Relaxed crystal structures

Ag2BeSnTe4 (I-42m), relaxed in r2SCAN:
{"group": "I-42m", "cell": {"a": 6.087, "c": 13.102}, "sites": [["Ag", "4d", 0, 0.5, 0.25], ["Be", "2a", 0, 0, 0], ["Sn", "2b", 0, 0, 0.5], ["Te", "8i", 0.2264, 0.2264, 0.1177]]}

Ag2BeSnTe4 (I-4), relaxed in r2SCAN:
{"group": "I-4", "cell": {"a": 6.346, "c": 12.047}, "sites": [["Ag", "2a", 0, 0, 0], ["Ag", "2c", 0, 0.5, 0.25], ["Sn", "2b", 0, 0, 0.5], ["Be", "2d", 0, 0.5, 0.75], ["Te", "8g", 0.2717, 0.2275, 0.1369]]}

Ag2BeSnTe4 (I-42m), relaxed in HSEsol:
{"group": "I-42m", "cell": {"a": 6.011, "c": 12.938}, "sites": [["Ag", "4d", 0, 0.5, 0.25], ["Be", "2a", 0, 0, 0], ["Sn", "2b", 0, 0, 0.5], ["Te", "8i", 0.2271, 0.2271, 0.1177]]}

Ag2BeSnTe4 (I-4), relaxed in HSEsol:
{"group": "I-4", "cell": {"a": 6.262, "c": 11.914}, "sites": [["Ag", "2a", 0, 0, 0], ["Ag", "2c", 0, 0.5, 0.25], ["Sn", "2b", 0, 0, 0.5], ["Be", "2d", 0, 0.5, 0.75], ["Te", "8g", 0.2716, 0.2279, 0.1365]]}

SrPb2SnTe4 (P4/mmm), relaxed in r2SCAN:
{"group": "P4/mmm", "cell": {"a": 4.622, "c": 13.136}, "sites": [["Sr", "1a", 0, 0, 0], ["Pb", "2h", 0.5, 0.5, 0.2533], ["Sn", "1b", 0, 0, 0.5], ["Te", "1c", 0.5, 0.5, 0], ["Te", "1d", 0.5, 0.5, 0.5], ["Te", "2g", 0, 0, 0.2565]]}

SrPb2SnTe4 (R-3m), relaxed in r2SCAN:
{"group": "R-3m", "cell": {"a": 4.626, "c": 45.455}, "sites": [["Sr", "3a", 0, 0, 0], ["Sn", "3b", 0, 0, 0.5], ["Pb", "6c", 0, 0, 0.2477], ["Te", "6c", 0, 0, 0.1274], ["Te", "6c", 0, 0, 0.377]]}

SrPb2SnTe4 (R-3m), relaxed in HSEsol:
{"group": "R-3m", "cell": {"a": 4.557, "c": 44.874}, "sites": [["Sr", "3a", 0, 0, 0], ["Sn", "3b", 0, 0, 0.5], ["Pb", "6c", 0, 0, 0.2476], ["Te", "6c", 0, 0, 0.1275], ["Te", "6c", 0, 0, 0.3773]]}

Ca2PbSnTe4 (P4/mmm), relaxed in r2SCAN:
{"group": "P4/mmm", "cell": {"a": 4.545, "c": 12.863}, "sites": [["Ca", "2g", 0, 0, 0.2506], ["Pb", "1c", 0.5, 0.5, 0], ["Sn", "1d", 0.5, 0.5, 0.5], ["Te", "1a", 0, 0, 0], ["Te", "1b", 0, 0, 0.5], ["Te", "2h", 0.5, 0.5, 0.253]]}

Ca2PbSnTe4 (R-3m), relaxed in r2SCAN:
{"group": "R-3m", "cell": {"a": 4.543, "c": 44.888}, "sites": [["Pb", "3a", 0, 0, 0], ["Sn", "3b", 0, 0, 0.5], ["Ca", "6c", 0, 0, 0.2492], ["Te", "6c", 0, 0, 0.1251], ["Te", "6c", 0, 0, 0.3768]]}
